Relaxed structures from a DFT study of interstitial F in amorphous In-Ga-Zn oxide (In:Ga:Zn = 2:2:1)

They can include metastable forms and reference structures, such as a clean host or a free molecule. Learned potentials proposed many of the starting structures, and made any amorphous part.

A periodic cell (FGa28In28O98Zn14, charge -1), relaxed in r2SCAN:
169
Lattice="13.0712 0 0 0 13.0712 0 0 0 13.0712" pbc="T T T"
O 7.232 12.524 0.006
O 12.732 6.253 0.07
O 1.249 3.882 0.2
Ga 1.485 5.775 0.348
Ga 11.128 10.387 0.393
O 1.43 11.962 0.407
Ga 7.358 5.392 0.495
O 7.984 7.131 0.508
O 8.74 4.133 0.622
In 10.844 5.072 0.566
O 3.38 5.436 0.609
O 7.072 9.938 0.67
In 10.963 0.961 0.988
O 12.499 9.323 1.03
Ga 1.108 10.291 1.113
O 10.286 11.853 1.126
O 6.51 1.871 1.221
In 5.703 11.471 1.166
O 4.299 9.901 1.271
O 4.288 13.052 1.341
O 3.967 3.026 1.36
O 11.362 3.24 1.363
Ga 4.866 1.596 2.005
Zn 4.573 4.804 2
In 12.633 7.555 2.039
In 7.16 8.355 1.967
O 6.463 5.246 2.097
In 8.163 2.725 2.229
O 1.215 6.338 2.186
O 10.904 6.431 2.213
O 9.369 1.108 2.396
O 1.997 9.53 2.581
In 8.806 12.089 2.571
O 12.178 1.076 2.738
O 0.032 11.25 2.692
In 12.775 3.095 2.764
Ga 3.902 9.456 3.017
F 8.629 9.576 3.03
O 6.795 12.004 2.974
O 5.543 8.328 3.219
O 1.572 3.65 3.336
Ga 0.19 12.853 3.473
Ga 2.05 5.458 3.554
O 3.853 5.572 3.613
Ga 9.95 6.225 3.72
O 8.242 7.031 3.714
O 1.849 0.497 3.829
O 4.393 1.536 3.786
O 6.948 2.99 3.901
O 9.286 4.492 3.862
Ga 0.783 10.037 3.897
O 12.686 8.61 4.045
O 4.481 11.088 4.041
In 7.168 5.043 4.087
Zn 3.598 12.794 4.075
Zn 2.626 2.297 4.184
O 9.867 12.136 4.324
Zn 10.823 0.733 4.42
O 12.008 3.678 4.622
O 3.346 8.709 4.677
Ga 6.207 11.637 4.74
In 4.66 7.12 4.767
In 8.321 8.64 5.049
Zn 5.909 1.876 5.08
O 12.52 0.057 5.183
Ga 10.267 3.616 5.23
O 1.425 5.675 5.239
O 10.799 6.812 5.221
O 1.373 10.997 5.292
O 9.735 1.904 5.475
Ga 11.627 8.455 5.522
O 7.525 10.549 5.468
O 6.003 5.689 5.585
Zn 0.504 3.904 5.732
O 6.156 0.092 5.786
O 10.112 9.457 5.79
In 3.3 10.425 5.942
In 1.282 0.068 6.112
O 1.873 2.404 6.082
In 9.35 11.396 6.138
O 3.326 12.691 6.167
O 6.71 8.123 6.29
O 4.906 2.724 6.557
O 10.005 4.484 6.816
O 4.095 7.003 6.926
O 5.228 10.771 6.852
In 2.104 6.002 7.106
O 12.348 7.977 7.205
Ga 3.239 2.733 7.341
O 0.02 4.96 7.332
In 11.219 6.144 7.274
Ga 5.956 6.702 7.263
Ga 6.478 9.597 7.405
In 9.529 1.659 7.553
In 4.907 12.856 7.579
Zn 6.061 3.7 7.685
O 2.469 9.763 7.69
O 9.278 12.64 7.72
O 11.611 1.999 7.881
O 7.907 2.949 7.901
O 9.262 7.017 7.986
O 2.802 4.313 8.159
O 8.128 9.95 8.162
O 0.955 12.979 8.17
O 6.625 5.451 8.349
In 8.727 4.987 8.509
O 3.513 1.528 8.728
In 3.602 8.397 8.684
O 5.692 8.383 8.734
Ga 12.517 0.713 8.835
In 12.435 3.712 8.854
Ga 12.421 8.793 8.881
O 2.191 6.887 8.96
Ga 9.045 8.522 9.016
Zn 8.023 11.736 9.083
O 6.481 13.031 9.105
O 11.018 5.25 9.238
O 13.047 10.442 9.221
In 1.958 11.074 9.276
O 3.96 11.9 9.261
O 10.681 9.219 9.414
Zn 7.234 1.746 9.465
O 5.736 3.138 9.599
Zn 2.006 0.975 9.751
O 9.295 1.683 9.769
O 0.333 2.05 9.884
In 2.397 5.146 10.104
O 11.636 12.877 10.111
Zn 11.319 10.89 10.234
O 12.961 7.816 10.402
O 2.742 9.328 10.413
Zn 4.243 2.235 10.491
O 0.441 4.603 10.492
O 8.317 4.631 10.519
Zn 6.234 8.761 10.644
O 6.63 10.727 10.618
Ga 5.279 12.028 10.55
O 8.153 8.256 10.669
O 9.277 11.722 10.657
Ga 10.011 0.329 10.795
Ga 6.564 4.135 10.88
O 1.627 12.509 10.886
In 11.984 6.031 11.024
Ga 1.494 8.232 11.248
O 3.742 4.089 11.263
O 5.097 0.662 11.519
O 7.282 2.447 11.595
In 9.346 3.127 11.555
O 11.285 3.896 11.772
O 2.175 6.576 11.762
In 0.081 2.831 11.896
O 4.864 8.162 11.892
O 2.595 1.809 11.954
O 10.239 6.436 12.107
O 12.067 11.102 12.056
O 4.34 11.269 12.104
Ga 0.214 12.457 12.106
O 6.094 5.267 12.233
Ga 9.086 7.8 12.207
In 8.125 10.835 12.174
Zn 4.363 6.366 12.33
O 9.776 1.226 12.374
Ga 3.761 9.538 12.524
Ga 6.602 1.091 12.605
In 3.126 12.946 12.627
O 12.65 0.99 12.741
O 9.708 9.464 12.722
Ga 3.043 3.442 12.904
O 1.932 9.154 12.854

A periodic cell (FGa28In28O98Zn14, charge -1), relaxed in HSE06:
169
Lattice="13.0712 0 0 0 13.0712 0 0 0 13.0712" pbc="T T T"
O 7.272 12.516 0.027
O 1.269 3.875 0.133
O 12.725 6.241 0.066
Ga 1.477 5.763 0.335
Ga 11.13 10.405 0.407
O 1.445 11.958 0.404
Ga 7.363 5.401 0.509
O 7.983 7.139 0.526
In 10.839 5.079 0.569
O 3.366 5.443 0.6
O 7.03 9.921 0.619
O 8.744 4.146 0.651
In 10.984 0.975 0.991
O 12.5 9.33 1.04
Ga 1.117 10.29 1.117
O 6.49 1.85 1.225
In 5.72 11.479 1.16
O 10.322 11.877 1.159
O 3.965 3.032 1.333
O 11.441 3.25 1.313
O 4.304 9.932 1.28
O 4.305 13.048 1.304
In 7.133 8.378 1.942
Ga 4.833 1.594 1.982
Zn 4.558 4.811 1.987
In 12.625 7.556 2.031
O 6.458 5.231 2.098
In 8.119 2.727 2.21
O 1.188 6.328 2.178
O 10.917 6.417 2.228
O 9.36 1.152 2.344
O 2.006 9.529 2.58
In 8.818 12.16 2.554
O 0.059 11.254 2.696
O 12.166 1.075 2.765
In 12.737 3.09 2.805
Ga 3.909 9.477 3.018
F 8.593 9.555 3.007
O 6.82 11.997 2.951
O 5.532 8.317 3.196
O 1.543 3.639 3.321
Ga 2.014 5.442 3.544
Ga 0.194 12.851 3.48
O 3.812 5.574 3.59
Ga 9.963 6.235 3.739
O 8.259 7.029 3.738
O 4.377 1.545 3.764
O 1.848 0.485 3.853
O 6.971 3.003 3.909
O 9.299 4.509 3.893
Ga 0.794 10.033 3.896
O 12.683 8.621 4.045
O 4.497 11.097 4.043
In 7.191 5.053 4.068
Zn 3.608 12.806 4.121
Zn 2.598 2.292 4.186
O 9.846 12.175 4.316
Zn 10.851 0.734 4.478
O 11.995 3.661 4.652
In 4.622 7.108 4.722
O 3.362 8.725 4.672
Ga 6.225 11.642 4.713
In 8.295 8.65 5.037
Zn 5.883 1.894 5.07
O 12.537 0.025 5.196
O 1.436 5.651 5.247
O 10.829 6.804 5.231
Ga 10.254 3.63 5.262
O 1.396 10.984 5.289
O 7.532 10.559 5.441
O 9.756 1.913 5.509
O 5.993 5.725 5.513
Ga 11.621 8.457 5.519
O 6.12 0.09 5.757
Zn 0.497 3.897 5.755
O 10.097 9.456 5.752
In 3.313 10.415 5.946
In 1.286 0.038 6.128
O 1.872 2.397 6.087
In 9.348 11.389 6.105
O 3.324 12.675 6.186
O 6.737 8.123 6.32
O 4.895 2.751 6.553
O 9.997 4.513 6.833
O 4.093 6.992 6.897
O 5.237 10.745 6.862
In 2.125 5.972 7.1
Ga 5.947 6.674 7.2
O 12.322 7.995 7.212
Ga 3.235 2.722 7.346
O 0.009 4.961 7.342
In 11.217 6.158 7.292
Ga 6.459 9.564 7.453
In 9.525 1.64 7.569
In 4.922 12.809 7.569
Zn 6.072 3.668 7.707
O 2.489 9.775 7.694
O 9.286 12.625 7.684
O 11.588 2.02 7.925
O 7.921 2.935 7.904
O 9.276 7.018 8.027
O 2.783 4.298 8.166
O 8.114 9.935 8.179
O 0.941 13.007 8.174
O 6.636 5.444 8.288
In 8.719 4.996 8.505
O 3.503 1.534 8.737
In 3.584 8.382 8.674
O 5.655 8.379 8.757
Ga 12.515 0.737 8.854
In 12.424 3.732 8.866
O 2.202 6.864 8.938
Ga 12.419 8.801 8.886
Ga 9.05 8.528 9.039
Zn 8.043 11.733 9.064
O 6.487 13.011 9.066
O 11.027 5.269 9.247
O 13.064 10.441 9.219
In 1.971 11.064 9.291
O 3.959 11.903 9.258
O 10.685 9.234 9.423
Zn 7.23 1.725 9.46
O 5.76 3.124 9.626
Zn 1.991 0.989 9.763
O 9.269 1.652 9.779
O 0.314 2.069 9.917
In 2.365 5.142 10.103
O 11.622 12.88 10.099
Zn 11.346 10.898 10.237
O 12.963 7.82 10.401
O 2.726 9.311 10.391
Zn 4.255 2.221 10.492
O 0.414 4.618 10.495
O 8.321 4.607 10.502
Ga 5.282 12.013 10.54
O 6.624 10.72 10.622
O 8.16 8.271 10.694
Zn 6.223 8.752 10.655
O 9.264 11.723 10.663
Ga 10.008 0.316 10.803
Ga 6.584 4.114 10.909
O 1.622 12.507 10.886
In 11.972 6.053 11.027
O 3.743 4.129 11.247
Ga 1.496 8.234 11.252
O 5.16 0.628 11.497
In 9.345 3.112 11.54
O 7.299 2.451 11.64
O 11.249 3.916 11.766
O 2.157 6.575 11.754
O 2.703 1.788 11.92
In 0.01 2.859 11.915
O 4.85 8.154 11.907
O 10.244 6.459 12.13
O 12.066 11.124 12.07
O 4.327 11.257 12.086
Ga 0.227 12.463 12.121
O 6.115 5.265 12.237
Ga 9.088 7.819 12.233
In 8.111 10.825 12.158
Zn 4.356 6.34 12.304
O 9.826 1.238 12.366
Ga 3.773 9.534 12.548
Ga 6.616 1.07 12.614
In 3.138 12.924 12.611
O 12.676 0.999 12.754
O 1.94 9.165 12.848
O 9.7 9.486 12.752
Ga 3.054 3.44 12.87
